Relaxed crystal structures

GeRuTe (P21/c), relaxed in r2SCAN:
{"group": "P2_1/c", "cell": {"a": 6.551, "b": 6.502, "c": 6.538, "beta": 123.27}, "sites": [["Ru", "4e", 0.2465, 0.9987, 0.2543], ["Te", "4e", 0.3361, 0.1213, 0.6759], ["Ge", "4e", 0.148, 0.6611, 0.3532]]}

BiRuTe (P21/c), relaxed in r2SCAN:
{"group": "P2_1/c", "cell": {"a": 6.805, "b": 6.679, "c": 6.844, "beta": 114.37}, "sites": [["Ru", "4e", 0.2141, 0.9933, 0.2036], ["Bi", "4e", 0.3593, 0.1431, 0.6202], ["Te", "4e", 0.151, 0.6363, 0.3241]]}
